Relaxed surfaces of Ag (P-3m1)

Miller indices refer to the conventional cell with roughly a = 5.7 Å, c = 27.6 Å. A slab's termination, or an adsorbate's site, needn't be the most stable one. Unless it was free, the lattice is the bulk crystal's, which may come from another functional.

A (0001) slab (Ag86), relaxed in r2SCAN+rVV10:
86
Lattice="5.7347 0 0 0 9.9327 0 0 0 42.1309" pbc="T T F"
Ag 0 0.015 7.195
Ag 0 1.686 9.323
Ag 1.435 4.144 9.325
Ag 4.3 4.144 9.325
Ag 2.867 6.61 9.323
Ag 1.451 9.083 9.316
Ag 4.283 9.083 9.316
Ag 1.448 0.83 11.627
Ag 4.287 0.83 11.627
Ag 0 3.301 11.624
Ag 2.867 3.287 11.601
Ag 1.419 5.806 11.608
Ag 4.316 5.806 11.608
Ag 0 8.265 11.629
Ag 2.867 8.286 11.619
Ag 0 -0.001 13.99
Ag 1.438 2.486 13.98
Ag 4.297 2.486 13.98
Ag 0 4.965 13.967
Ag 2.867 4.966 13.967
Ag 1.439 7.446 13.98
Ag 4.296 7.446 13.98
Ag 2.867 9.93 13.995
Ag 0 1.656 16.335
Ag 2.867 1.655 16.345
Ag 1.435 4.139 16.337
Ag 4.3 4.139 16.337
Ag 0 6.616 16.333
Ag 2.867 6.612 16.346
Ag 1.431 9.099 16.345
Ag 4.304 9.099 16.345
Ag 1.431 0.828 18.7
Ag 4.303 0.828 18.7
Ag 0 3.312 18.7
Ag 2.867 3.312 18.704
Ag 1.431 5.792 18.706
Ag 4.304 5.792 18.706
Ag 0 8.273 18.707
Ag 2.867 8.274 18.699
Ag 0 0 21.065
Ag 2.867 0.001 21.057
Ag 1.434 2.483 21.065
Ag 4.301 2.483 21.065
Ag 0 4.965 21.074
Ag 2.867 4.966 21.066
Ag 1.434 7.45 21.065
Ag 4.301 7.45 21.065
Ag 0 1.654 23.427
Ag 2.867 1.655 23.431
Ag 1.436 4.138 23.431
Ag 4.299 4.138 23.431
Ag 0 6.625 23.431
Ag 2.867 6.626 23.424
Ag 1.436 9.107 23.425
Ag 4.298 9.107 23.425
Ag 1.432 0.827 25.794
Ag 4.302 0.827 25.794
Ag 0 3.312 25.785
Ag 2.867 3.311 25.796
Ag 1.437 5.8 25.785
Ag 4.298 5.8 25.785
Ag 0 8.287 25.785
Ag 2.867 8.283 25.798
Ag 0 4.969 28.136
Ag 2.867 4.967 28.141
Ag 0 0 28.164
Ag 2.867 0.002 28.164
Ag 1.43 2.48 28.151
Ag 4.305 2.48 28.151
Ag 1.428 7.453 28.151
Ag 4.306 7.453 28.151
Ag 0 1.68 30.53
Ag 2.867 1.665 30.507
Ag 1.419 4.136 30.504
Ag 4.315 4.136 30.504
Ag 0 6.613 30.512
Ag 2.867 6.634 30.502
Ag 1.449 9.093 30.523
Ag 4.286 9.093 30.523
Ag 1.432 0.822 32.806
Ag 4.302 0.822 32.806
Ag 2.867 3.28 32.808
Ag 1.416 5.816 32.815
Ag 4.319 5.816 32.815
Ag 0 8.289 32.808
Ag 2.867 4.952 34.935

A (10-14) slab (Ag129), relaxed in r2SCAN+rVV10 with the first 43 atoms held:
129
Lattice="5.7347 0 0 0 34.1122 0 0 0 24.7631" pbc="T T F"
Ag 0 31.027 11.237
Ag 0 2.615 11.283
Ag 2.867 2.611 11.28
Ag 0 5.498 11.311
Ag 2.867 5.497 11.313
Ag 0 8.386 11.344
Ag 2.867 8.383 11.342
Ag 2.867 33.828 11.263
Ag 0 33.854 11.261
Ag 0 11.272 11.375
Ag 2.867 11.272 11.375
Ag 0 14.157 11.406
Ag 2.867 14.161 11.408
Ag 0 17.046 11.438
Ag 2.867 17.047 11.437
Ag 0 28.328 11.375
Ag 0 19.928 11.467
Ag 2.867 19.932 11.47
Ag 0 22.801 11.488
Ag 2.867 22.827 11.486
Ag 0 25.629 11.512
Ag 1.434 1.169 13.302
Ag 4.301 1.169 13.302
Ag 1.435 4.052 13.329
Ag 4.299 4.052 13.329
Ag 1.458 29.556 13.29
Ag 4.277 29.556 13.29
Ag 1.448 32.397 13.261
Ag 4.286 32.397 13.261
Ag 1.434 6.94 13.363
Ag 4.301 6.94 13.363
Ag 1.434 9.826 13.393
Ag 4.301 9.826 13.393
Ag 1.434 12.711 13.424
Ag 4.301 12.711 13.424
Ag 1.432 15.599 13.458
Ag 4.303 15.599 13.458
Ag 1.433 18.482 13.485
Ag 4.301 18.482 13.485
Ag 1.419 21.366 13.526
Ag 4.316 21.366 13.526
Ag 1.409 24.207 13.497
Ag 4.325 24.207 13.497
Ag 0 2.693 7.264
Ag 2.867 2.651 7.258
Ag 2.867 5.549 7.252
Ag 0 5.564 7.251
Ag 0 8.432 7.278
Ag 2.867 8.432 7.278
Ag 0 11.315 7.308
Ag 2.867 11.311 7.307
Ag 0 14.192 7.34
Ag 2.867 14.191 7.341
Ag 0 17.068 7.37
Ag 2.867 17.07 7.368
Ag 0 19.925 7.39
Ag 2.867 19.933 7.395
Ag 0 22.765 7.4
Ag 2.867 22.786 7.406
Ag 2.867 31.091 7.409
Ag 2.867 33.893 7.351
Ag 0 25.573 7.474
Ag 2.867 25.619 7.485
Ag 2.867 28.438 7.687
Ag 1.41 1.193 9.226
Ag 4.325 1.193 9.226
Ag 1.435 4.089 9.259
Ag 4.3 4.089 9.259
Ag 1.434 6.972 9.281
Ag 4.3 6.972 9.281
Ag 1.434 9.851 9.308
Ag 4.301 9.851 9.308
Ag 1.434 12.734 9.34
Ag 4.301 12.734 9.34
Ag 1.409 32.416 9.275
Ag 4.326 32.416 9.275
Ag 1.434 15.613 9.373
Ag 4.301 15.613 9.373
Ag 1.436 18.49 9.405
Ag 4.299 18.49 9.405
Ag 1.432 21.354 9.429
Ag 4.303 21.354 9.429
Ag 1.447 24.198 9.476
Ag 4.288 24.198 9.476
Ag 1.438 27.007 9.497
Ag 4.297 27.007 9.497
Ag 2.867 28.214 15.243
Ag 0 30.987 15.293
Ag 2.867 31.009 15.312
Ag 0 33.856 15.328
Ag 2.867 33.864 15.331
Ag 0 2.608 15.367
Ag 2.867 2.611 15.36
Ag 0 5.48 15.395
Ag 2.867 5.49 15.399
Ag 0 8.362 15.427
Ag 2.867 8.366 15.43
Ag 2.867 25.478 15.417
Ag 0 11.243 15.46
Ag 2.867 11.245 15.458
Ag 0 14.126 15.49
Ag 2.867 14.126 15.487
Ag 0 17.001 15.51
Ag 2.867 17.004 15.516
Ag 0 19.896 15.504
Ag 2.867 19.879 15.511
Ag 2.867 22.753 15.525
Ag 1.36 26.922 17.168
Ag 4.375 26.922 17.168
Ag 1.405 29.631 17.305
Ag 4.33 29.631 17.305
Ag 1.433 32.44 17.34
Ag 4.301 32.44 17.34
Ag 1.434 1.17 17.374
Ag 4.3 1.17 17.374
Ag 1.432 4.028 17.402
Ag 4.302 4.028 17.402
Ag 1.433 6.906 17.43
Ag 4.302 6.906 17.43
Ag 1.424 21.264 17.444
Ag 4.311 21.264 17.444
Ag 1.434 9.786 17.462
Ag 4.301 9.786 17.462
Ag 1.434 12.664 17.49
Ag 4.301 12.664 17.49
Ag 1.434 15.542 17.521
Ag 4.301 15.542 17.521
Ag 1.429 18.41 17.53
Ag 4.306 18.41 17.53

A (01-11) slab (Ag129), relaxed in r2SCAN+rVV10 with the first 48 atoms held:
129
Lattice="5.7347 0 0 -2.8673 28.1721 0 0 0 28.6677" pbc="T T F"
Ag 1.434 12.051 11.691
Ag 4.301 12.051 11.691
Ag 2.867 26.388 11.674
Ag 0 14.524 12.089
Ag 2.867 14.524 12.089
Ag 2.867 2.66 12.503
Ag -1.434 16.997 12.487
Ag 1.434 16.997 12.487
Ag 1.419 5.066 12.933
Ag 4.316 5.066 12.933
Ag 0 19.473 12.884
Ag 2.867 19.472 12.882
Ag 0 7.544 13.338
Ag 2.867 7.539 13.34
Ag -1.433 21.941 13.283
Ag 1.433 21.941 13.283
Ag 1.435 10.013 13.736
Ag 4.299 10.013 13.736
Ag 0 24.415 13.663
Ag 2.867 24.398 13.684
Ag 0 12.485 14.136
Ag 2.867 12.489 14.135
Ag -1.458 26.818 14.077
Ag 1.458 26.818 14.077
Ag 2.867 0.876 14.533
Ag -1.434 14.962 14.533
Ag 1.434 14.962 14.533
Ag 0 17.434 14.931
Ag 2.867 17.438 14.93
Ag 1.409 3.105 14.989
Ag 4.325 3.105 14.989
Ag -1.432 19.91 15.329
Ag 1.432 19.91 15.329
Ag 0 5.525 15.382
Ag 2.867 5.508 15.402
Ag 0 22.384 15.726
Ag 2.867 22.379 15.727
Ag 1.434 7.982 15.783
Ag 4.301 7.982 15.783
Ag -1.448 24.858 16.133
Ag 1.448 24.858 16.133
Ag 0 10.451 16.183
Ag 2.867 10.451 16.182
Ag 1.434 12.927 16.579
Ag 4.301 12.927 16.579
Ag 0 27.264 16.563
Ag 0 15.399 16.977
Ag 2.867 15.399 16.977
Ag 0 13.697 7.284
Ag 2.868 13.7 7.284
Ag -1.432 16.132 7.589
Ag 1.432 16.132 7.589
Ag 0.002 2.043 7.824
Ag 0 18.566 7.986
Ag 2.867 18.563 7.988
Ag 1.449 4.359 8.088
Ag 4.287 4.359 8.088
Ag 0.001 6.76 8.442
Ag 2.867 6.757 8.444
Ag -1.433 21.013 8.376
Ag 1.433 21.012 8.377
Ag 1.434 9.169 8.827
Ag 4.301 9.168 8.827
Ag 2.866 23.443 8.799
Ag 0 23.455 8.794
Ag -0.001 11.592 9.169
Ag 2.868 11.588 9.17
Ag -1.402 25.86 9.276
Ag 1.4 25.861 9.275
Ag 2.866 28.151 9.613
Ag 1.434 14.049 9.666
Ag 4.301 14.05 9.666
Ag 0 16.537 10.047
Ag 2.867 16.536 10.046
Ag 1.463 2.229 10.168
Ag 4.268 2.231 10.164
Ag -1.436 19.004 10.439
Ag 1.436 19.002 10.439
Ag 0 4.647 10.54
Ag 2.866 4.673 10.512
Ag 0.001 21.459 10.836
Ag 2.866 21.473 10.84
Ag 1.432 7.129 10.9
Ag 4.302 7.128 10.9
Ag 0 9.599 11.281
Ag 2.868 9.597 11.28
Ag -1.416 23.941 11.262
Ag 1.416 23.942 11.262
Ag 0.001 3.521 17.366
Ag -1.433 17.857 17.387
Ag 1.433 17.857 17.387
Ag 1.45 5.978 17.799
Ag 4.285 5.979 17.8
Ag 0 20.333 17.771
Ag 2.867 20.328 17.769
Ag 0.001 8.451 18.223
Ag 2.867 8.464 18.228
Ag -1.435 22.793 18.166
Ag 1.435 22.792 18.166
Ag 2.867 25.266 18.529
Ag 1.431 10.927 18.62
Ag 4.304 10.926 18.62
Ag 0.001 25.244 18.555
Ag -1.403 27.678 18.901
Ag 1.405 27.68 18.898
Ag 0 13.417 19.004
Ag 2.867 13.416 19.003
Ag 0.002 1.759 19.434
Ag -1.433 15.882 19.5
Ag 1.432 15.882 19.499
Ag 1.468 4.049 19.769
Ag 4.271 4.05 19.769
Ag 0 18.312 19.845
Ag 2.867 18.311 19.843
Ag -1.434 20.736 20.228
Ag 1.433 20.735 20.227
Ag 0.001 6.47 20.257
Ag 2.868 6.455 20.263
Ag 0 23.15 20.62
Ag 2.866 23.145 20.626
Ag 1.434 8.9 20.682
Ag 4.301 8.899 20.682
Ag -1.42 25.549 20.983
Ag 1.419 25.549 20.983
Ag 0 11.336 21.076
Ag 2.867 11.333 21.073
Ag 2.867 27.868 21.238
Ag 1.437 13.768 21.388
Ag 4.298 13.768 21.388

A (01-13) slab (Ag129), relaxed in r2SCAN+rVV10 with the first 62 atoms held:
129
Lattice="5.7347 0 0 -2.8673 31.4799 0 0 0 29.1571" pbc="T T F"
Ag 2.867 25.713 11.575
Ag 1.434 9.74 11.668
Ag 4.301 9.74 11.668
Ag -1.419 23.293 11.914
Ag 1.419 23.293 11.914
Ag 0 7.264 12.061
Ag 2.867 7.263 12.06
Ag 0 20.811 12.298
Ag 2.867 20.816 12.295
Ag 1.434 4.793 12.447
Ag 4.301 4.793 12.447
Ag -1.435 18.341 12.686
Ag 1.435 18.341 12.686
Ag 0 2.332 12.829
Ag 2.867 2.323 12.854
Ag 0 15.867 13.075
Ag 2.867 15.864 13.077
Ag -1.458 31.39 13.207
Ag 1.458 31.39 13.207
Ag 1.434 13.389 13.466
Ag 4.301 13.389 13.466
Ag 0 29.129 13.466
Ag -1.458 26.869 13.725
Ag 1.458 26.869 13.725
Ag 0 10.915 13.856
Ag 2.867 10.912 13.858
Ag 2.867 24.446 14.103
Ag 0 24.456 14.078
Ag 1.432 8.438 14.246
Ag 4.303 8.438 14.246
Ag -1.433 21.986 14.485
Ag 1.433 21.986 14.485
Ag 0 5.963 14.637
Ag 2.867 5.968 14.634
Ag 0 19.516 14.873
Ag 2.867 19.515 14.872
Ag 1.448 3.486 15.019
Ag 4.286 3.486 15.019
Ag -1.434 17.039 15.264
Ag 1.434 17.039 15.264
Ag 0 1.065 15.358
Ag 0 14.565 15.654
Ag 2.867 14.565 15.654
Ag 0 28.064 15.95
Ag 1.434 12.091 16.043
Ag 4.301 12.091 16.043
Ag -1.448 25.643 16.289
Ag 1.448 25.643 16.289
Ag 0 9.614 16.435
Ag 2.867 9.615 16.436
Ag 0 23.166 16.67
Ag 2.867 23.162 16.673
Ag 1.433 7.143 16.822
Ag 4.301 7.143 16.822
Ag -1.432 20.691 17.061
Ag 1.432 20.691 17.061
Ag 0 4.673 17.229
Ag 2.867 4.683 17.204
Ag 2.867 18.218 17.45
Ag 0 18.214 17.452
Ag 1.458 2.261 17.582
Ag 4.277 2.261 17.582
Ag 0 23.256 7.358
Ag -1.434 20.831 7.594
Ag 1.434 20.831 7.594
Ag 0 18.373 7.928
Ag 2.867 18.386 7.932
Ag -1.436 15.931 8.31
Ag 1.436 15.931 8.31
Ag 0 13.478 8.697
Ag 2.867 13.477 8.698
Ag 1.433 11.021 9.08
Ag 4.301 11.021 9.08
Ag 2.867 26.9 9.164
Ag -1.419 24.584 9.389
Ag 1.419 24.584 9.389
Ag 0 8.569 9.468
Ag 2.867 8.569 9.47
Ag 2.867 22.117 9.694
Ag 0 22.099 9.779
Ag 1.433 6.125 9.853
Ag 4.302 6.125 9.853
Ag -1.436 19.607 10.131
Ag 1.436 19.607 10.131
Ag 0 3.686 10.228
Ag 2.867 3.696 10.22
Ag 0 17.13 10.503
Ag 2.867 17.133 10.506
Ag 1.425 1.276 10.61
Ag 4.309 1.276 10.61
Ag 1.435 14.663 10.894
Ag 4.3 14.663 10.894
Ag 0 30.427 11.04
Ag 0 12.201 11.279
Ag 2.867 12.196 11.281
Ag -1.435 15.76 17.839
Ag 1.435 15.76 17.839
Ag 2.867 31.404 17.834
Ag -1.455 29.094 18.017
Ag 1.455 29.094 18.017
Ag 0 13.299 18.224
Ag 2.867 13.295 18.228
Ag 0 26.728 18.484
Ag 2.867 26.724 18.493
Ag 1.434 10.833 18.612
Ag 4.3 10.833 18.612
Ag -1.433 24.302 18.88
Ag 1.433 24.302 18.88
Ag 0 8.376 19.001
Ag 2.867 8.366 18.994
Ag 0 21.856 19.254
Ag 2.867 21.852 19.257
Ag 1.417 5.889 19.354
Ag 4.318 5.889 19.354
Ag -1.433 19.403 19.648
Ag 1.433 19.403 19.648
Ag 2.867 3.453 19.728
Ag 0 16.947 20.04
Ag 2.867 16.949 20.036
Ag 1.433 14.493 20.425
Ag 4.302 14.493 20.425
Ag 0 12.035 20.804
Ag 2.867 12.039 20.808
Ag 1.434 9.587 21.195
Ag 4.3 9.587 21.195
Ag 2.867 7.147 21.547
Ag 0 7.138 21.564
Ag 1.427 4.71 21.815
Ag 4.308 4.71 21.815

A (10-14) slab (Ag129), relaxed in r2SCAN+rVV10 with the first 65 atoms held:
129
Lattice="5.7347 0 0 0 34.1122 0 0 0 26.7766" pbc="T T F"
Ag 1.448 32.397 11.237
Ag 4.286 32.397 11.237
Ag 1.434 1.169 11.278
Ag 4.301 1.169 11.278
Ag 1.435 4.052 11.306
Ag 4.299 4.052 11.306
Ag 1.434 6.94 11.339
Ag 4.301 6.94 11.339
Ag 1.458 29.556 11.266
Ag 4.277 29.556 11.266
Ag 1.434 9.826 11.37
Ag 4.301 9.826 11.37
Ag 1.434 12.711 11.4
Ag 4.301 12.711 11.4
Ag 1.432 15.599 11.434
Ag 4.303 15.599 11.434
Ag 1.433 18.482 11.462
Ag 4.301 18.482 11.462
Ag 1.419 21.366 11.502
Ag 4.316 21.366 11.502
Ag 1.409 24.207 11.473
Ag 4.325 24.207 11.473
Ag 0 2.605 13.326
Ag 2.867 2.605 13.325
Ag 2.867 28.135 13.251
Ag 0 30.936 13.277
Ag 2.867 30.962 13.275
Ag 0 33.831 13.293
Ag 2.867 33.835 13.296
Ag 0 5.491 13.355
Ag 2.867 5.494 13.358
Ag 0 8.38 13.388
Ag 2.867 8.38 13.388
Ag 0 11.268 13.421
Ag 2.867 11.265 13.419
Ag 2.867 25.436 13.388
Ag 0 14.154 13.45
Ag 2.867 14.154 13.452
Ag 0 17.04 13.483
Ag 2.867 17.036 13.481
Ag 0 19.935 13.5
Ag 2.867 19.909 13.502
Ag 2.867 22.737 13.526
Ag 1.432 1.16 15.343
Ag 4.303 1.16 15.343
Ag 1.409 26.664 15.304
Ag 4.325 26.664 15.304
Ag 1.419 29.505 15.275
Ag 4.316 29.505 15.275
Ag 1.433 32.389 15.315
Ag 4.301 32.389 15.315
Ag 1.434 4.048 15.376
Ag 4.301 4.048 15.376
Ag 1.434 6.933 15.407
Ag 4.301 6.933 15.407
Ag 1.434 9.819 15.438
Ag 4.301 9.819 15.438
Ag 1.435 12.707 15.471
Ag 4.299 12.707 15.471
Ag 1.434 15.59 15.499
Ag 4.301 15.59 15.499
Ag 1.448 18.474 15.539
Ag 4.286 18.474 15.539
Ag 1.458 21.315 15.51
Ag 4.277 21.315 15.51
Ag 1.44 1.238 7.233
Ag 4.295 1.238 7.233
Ag 1.434 4.104 7.242
Ag 4.3 4.104 7.242
Ag 1.433 6.984 7.274
Ag 4.302 6.984 7.274
Ag 1.433 9.859 7.303
Ag 4.302 9.859 7.303
Ag 1.434 12.739 7.334
Ag 4.301 12.739 7.334
Ag 1.445 32.493 7.331
Ag 4.29 32.493 7.331
Ag 1.434 15.611 7.363
Ag 4.301 15.611 7.363
Ag 1.433 18.464 7.395
Ag 4.301 18.464 7.395
Ag 1.434 21.308 7.484
Ag 4.3 21.308 7.484
Ag 0 2.644 9.246
Ag 0 30.991 9.244
Ag 2.867 2.649 9.253
Ag 0 5.522 9.275
Ag 2.867 5.526 9.274
Ag 0 8.403 9.306
Ag 2.867 8.404 9.304
Ag 0 11.283 9.335
Ag 2.867 11.288 9.337
Ag 0 33.879 9.255
Ag 2.867 33.869 9.261
Ag 0 14.159 9.367
Ag 2.867 14.168 9.369
Ag 0 17.041 9.403
Ag 2.867 17.042 9.399
Ag 0 19.908 9.446
Ag 0 22.806 9.424
Ag 2.867 22.818 9.437
Ag 0 28.232 9.385
Ag 2.867 19.914 9.451
Ag 0 25.58 9.59
Ag 0 25.362 17.229
Ag 0 22.704 17.337
Ag 0 28.148 17.295
Ag 2.867 28.133 17.281
Ag 0 30.969 17.328
Ag 2.867 30.957 17.326
Ag 0 33.825 17.343
Ag 2.867 33.816 17.345
Ag 0 2.584 17.376
Ag 2.867 2.581 17.373
Ag 0 5.472 17.405
Ag 2.867 5.467 17.404
Ag 0 8.35 17.44
Ag 2.867 8.345 17.439
Ag 0 11.214 17.467
Ag 2.867 11.212 17.471
Ag 0 17.013 17.498
Ag 2.867 17.01 17.49
Ag 0 19.933 17.51
Ag 2.867 14.048 17.563
Ag 0 14.057 17.567
Ag 1.449 18.458 19.389
Ag 4.286 18.458 19.389
Ag 1.437 15.594 19.458
Ag 4.298 15.594 19.458

A (0001) slab (Ag43), relaxed in r2SCAN+rVV10 with the first 32 atoms held:
43
Lattice="5.7347 0 0 -2.8673 4.9664 0 0 0 40.0169" pbc="T T F"
Ag 1.448 0.836 11.607
Ag 4.286 0.836 11.607
Ag 0 3.311 11.627
Ag 2.867 3.294 11.607
Ag 0 0 13.969
Ag 2.867 0 13.975
Ag -1.434 2.483 13.975
Ag 1.434 2.483 13.975
Ag 0 1.654 16.335
Ag 2.867 1.655 16.334
Ag -1.435 4.14 16.335
Ag 1.435 4.14 16.335
Ag 1.434 0.828 18.702
Ag 4.301 0.828 18.702
Ag 0 3.311 18.698
Ag 2.867 3.311 18.702
Ag 0 0 21.065
Ag 2.867 0 21.065
Ag -1.434 2.483 21.065
Ag 1.434 2.483 21.065
Ag 0 1.655 23.429
Ag 2.867 1.655 23.433
Ag -1.434 4.139 23.429
Ag 1.434 4.139 23.429
Ag 1.432 0.827 25.796
Ag 4.303 0.827 25.796
Ag 0 3.311 25.796
Ag 2.867 3.313 25.796
Ag 0 0 28.161
Ag 2.867 0 28.156
Ag -1.433 2.483 28.156
Ag 1.433 2.483 28.156
Ag 0 0 7.182
Ag 0 1.68 9.307
Ag -1.412 4.126 9.307
Ag 1.412 4.126 9.307
Ag 0 1.672 30.514
Ag 2.867 1.655 30.495
Ag -1.419 4.13 30.514
Ag 1.419 4.13 30.514
Ag 1.433 0.828 32.794
Ag 4.301 0.828 32.794
Ag 2.867 3.311 32.794

A (01-11) slab (Ag129), relaxed in r2SCAN+rVV10 with the first 50 atoms held:
129
Lattice="5.7347 0 0 -2.8673 28.1721 0 0 0 28.6864" pbc="T T F"
Ag 0 9.575 11.708
Ag 2.867 9.576 11.709
Ag -1.419 23.982 11.659
Ag 1.419 23.982 11.659
Ag 1.434 12.051 12.105
Ag 4.301 12.051 12.105
Ag 2.867 26.388 12.089
Ag 0 14.524 12.503
Ag 2.867 14.524 12.503
Ag 2.867 2.66 12.918
Ag -1.434 16.997 12.901
Ag 1.434 16.997 12.901
Ag 1.419 5.066 13.347
Ag 4.316 5.066 13.347
Ag 0 19.473 13.299
Ag 2.867 19.472 13.297
Ag -1.433 21.941 13.697
Ag 1.433 21.941 13.697
Ag 0 7.544 13.753
Ag 2.867 7.539 13.754
Ag 0 24.415 14.078
Ag 2.867 24.398 14.098
Ag 1.435 10.013 14.151
Ag 4.299 10.013 14.151
Ag 0 12.485 14.55
Ag 2.867 12.489 14.549
Ag -1.458 26.818 14.491
Ag 1.458 26.818 14.491
Ag 2.867 0.876 14.947
Ag -1.434 14.962 14.947
Ag 1.434 14.962 14.947
Ag 0 17.434 15.345
Ag 2.867 17.438 15.345
Ag 1.409 3.105 15.403
Ag 4.325 3.105 15.403
Ag -1.432 19.91 15.744
Ag 1.432 19.91 15.744
Ag 0 5.525 15.797
Ag 2.867 5.508 15.817
Ag 0 22.384 16.141
Ag 2.867 22.379 16.142
Ag 1.434 7.982 16.197
Ag 4.301 7.982 16.197
Ag -1.448 24.858 16.547
Ag 1.448 24.858 16.547
Ag 0 10.451 16.598
Ag 2.867 10.451 16.596
Ag 1.434 12.927 16.994
Ag 4.301 12.927 16.994
Ag 0 27.264 16.977
Ag 1.434 11.251 7.296
Ag 4.301 11.25 7.296
Ag 0.001 25.431 7.405
Ag 0 13.682 7.611
Ag 2.868 13.683 7.616
Ag -1.432 16.113 8.003
Ag 1.432 16.112 8.004
Ag 0.001 2.022 8.225
Ag 0 18.558 8.396
Ag 2.867 18.556 8.399
Ag 1.448 4.338 8.491
Ag 4.287 4.338 8.49
Ag 0.001 6.737 8.84
Ag 2.867 6.734 8.843
Ag -1.436 21.005 8.783
Ag 1.436 21.005 8.784
Ag 2.867 23.456 9.148
Ag 1.433 9.146 9.193
Ag 4.301 9.145 9.193
Ag 0 23.418 9.208
Ag 0 11.595 9.685
Ag 2.867 11.592 9.685
Ag -1.436 25.895 9.658
Ag 1.433 25.896 9.659
Ag 5.733 0.007 10.055
Ag -1.433 14.081 10.068
Ag 1.434 14.081 10.068
Ag 0 16.553 10.459
Ag 2.868 16.551 10.46
Ag 1.464 2.248 10.578
Ag 4.267 2.249 10.574
Ag 2.866 4.679 10.924
Ag -1.436 19.021 10.856
Ag 1.436 19.02 10.856
Ag 0 4.657 10.951
Ag 2.867 21.508 11.239
Ag 1.433 7.133 11.297
Ag 4.301 7.132 11.297
Ag 0 21.489 11.252
Ag 0 15.389 17.407
Ag 2.867 15.391 17.403
Ag 0 3.496 17.78
Ag -1.432 17.867 17.79
Ag 1.432 17.867 17.789
Ag 1.448 5.971 18.207
Ag 4.286 5.971 18.207
Ag 0 20.341 18.184
Ag 2.867 20.333 18.184
Ag 0 8.455 18.629
Ag 2.867 8.469 18.635
Ag -1.435 22.801 18.58
Ag 1.435 22.801 18.58
Ag 2.867 25.283 18.926
Ag 1.429 10.958 19.019
Ag 4.305 10.958 19.02
Ag 0 25.262 18.959
Ag -1.43 27.671 19.347
Ag 1.429 27.672 19.347
Ag 0 13.431 19.523
Ag 2.867 13.433 19.514
Ag 0 1.725 19.848
Ag -1.434 15.873 19.864
Ag 1.433 15.873 19.864
Ag 1.466 4.029 20.169
Ag 4.272 4.03 20.17
Ag -0.001 18.315 20.247
Ag 2.867 18.315 20.249
Ag -1.435 20.757 20.638
Ag 1.435 20.756 20.638
Ag 2.867 6.44 20.661
Ag 0.001 6.456 20.654
Ag 0 23.184 21.041
Ag 2.867 23.179 21.042
Ag 1.434 8.877 21.086
Ag 4.3 8.877 21.086
Ag -1.438 25.606 21.334
Ag 1.438 25.606 21.334
Ag 0 11.316 21.404
Ag 2.867 11.314 21.396

A (01-13) slab (Ag129), relaxed in r2SCAN+rVV10 with the first 65 atoms held:
129
Lattice="5.7347 0 0 -2.8673 31.4799 0 0 0 29.4161" pbc="T T F"
Ag 2.867 2.351 11.575
Ag -1.434 18.09 11.575
Ag 1.434 18.09 11.575
Ag 1.409 0.09 11.834
Ag 4.325 0.09 11.834
Ag 0 15.616 11.965
Ag 2.867 15.613 11.966
Ag 2.867 29.147 12.212
Ag 0 29.157 12.187
Ag 1.432 13.139 12.355
Ag 4.303 13.139 12.355
Ag -1.433 26.687 12.594
Ag 1.433 26.687 12.594
Ag 0 10.664 12.746
Ag 2.867 10.669 12.743
Ag 0 24.217 12.982
Ag 2.867 24.216 12.98
Ag 1.448 8.187 13.128
Ag 4.286 8.187 13.128
Ag -1.434 21.74 13.373
Ag 1.434 21.74 13.373
Ag 0 5.766 13.466
Ag 0 19.266 13.762
Ag 2.867 19.266 13.762
Ag 2.867 1.285 14.058
Ag -1.434 16.792 14.152
Ag 1.434 16.792 14.152
Ag -1.448 30.345 14.397
Ag 1.448 30.345 14.397
Ag 0 14.315 14.543
Ag 2.867 14.316 14.545
Ag 0 27.867 14.779
Ag 2.867 27.863 14.782
Ag 1.433 11.844 14.931
Ag 4.301 11.844 14.931
Ag -1.432 25.392 15.17
Ag 1.432 25.392 15.17
Ag 0 9.374 15.338
Ag 2.867 9.384 15.313
Ag 0 22.915 15.56
Ag 2.867 22.919 15.558
Ag 1.458 6.962 15.691
Ag 4.277 6.962 15.691
Ag 0 4.701 15.95
Ag -1.434 20.441 15.95
Ag 1.434 20.441 15.95
Ag 1.458 2.44 16.209
Ag 4.277 2.44 16.209
Ag 0 17.963 16.341
Ag 2.867 17.967 16.339
Ag 0 0.028 16.562
Ag 2.867 0.018 16.587
Ag 1.435 15.49 16.73
Ag 4.299 15.49 16.73
Ag -1.434 29.038 16.969
Ag 1.434 29.038 16.969
Ag 0 13.019 17.118
Ag 2.867 13.015 17.121
Ag 0 26.566 17.355
Ag 2.867 26.567 17.356
Ag 1.419 10.537 17.502
Ag 4.316 10.537 17.502
Ag -1.434 24.09 17.748
Ag 1.434 24.09 17.748
Ag 2.867 8.117 17.841
Ag 2.867 31.405 7.207
Ag -1.401 29.146 7.583
Ag 1.401 29.146 7.583
Ag 0 26.718 7.868
Ag 2.867 26.691 7.88
Ag -1.431 24.249 8.218
Ag 1.431 24.249 8.218
Ag 0 21.792 8.604
Ag 2.867 21.796 8.601
Ag -1.434 19.335 8.986
Ag 1.434 19.335 8.986
Ag 0 16.88 9.383
Ag 2.867 16.877 9.386
Ag 2.867 30.406 9.712
Ag 1.433 14.418 9.772
Ag 4.302 14.418 9.772
Ag -1.415 27.941 10.062
Ag 1.415 27.941 10.062
Ag 0 11.956 10.164
Ag 2.867 11.961 10.16
Ag 0 25.443 10.422
Ag 2.867 25.466 10.421
Ag 1.434 9.503 10.543
Ag 4.3 9.503 10.543
Ag -1.438 22.997 10.802
Ag 1.438 22.997 10.802
Ag 0 7.066 10.942
Ag 2.867 7.065 10.948
Ag 0 20.544 11.186
Ag 2.867 20.541 11.185
Ag 1.457 4.683 11.424
Ag 4.278 4.683 11.424
Ag 0 21.631 18.138
Ag 2.867 21.632 18.136
Ag 0 3.367 18.367
Ag -1.432 19.169 18.522
Ag 1.432 19.169 18.522
Ag 1.444 1.051 18.812
Ag 4.29 1.051 18.812
Ag 0 16.698 18.915
Ag 2.867 16.709 18.909
Ag 0 30.127 19.192
Ag 2.867 30.12 19.201
Ag 1.443 14.238 19.287
Ag 4.292 14.238 19.287
Ag 0 11.784 19.635
Ag -1.434 27.696 19.567
Ag 1.434 27.696 19.567
Ag 2.867 11.737 19.733
Ag 0 25.258 19.947
Ag 2.867 25.256 19.947
Ag 1.44 9.298 19.996
Ag 4.295 9.298 19.996
Ag -1.434 22.81 20.338
Ag 1.434 22.81 20.338
Ag 0 20.359 20.724
Ag 2.867 20.36 20.72
Ag -1.435 17.911 21.107
Ag 1.435 17.911 21.107
Ag 0 15.475 21.494
Ag 2.867 15.463 21.491
Ag 1.434 13.025 21.836
Ag 4.301 13.025 21.836
Ag 0 10.596 22.036
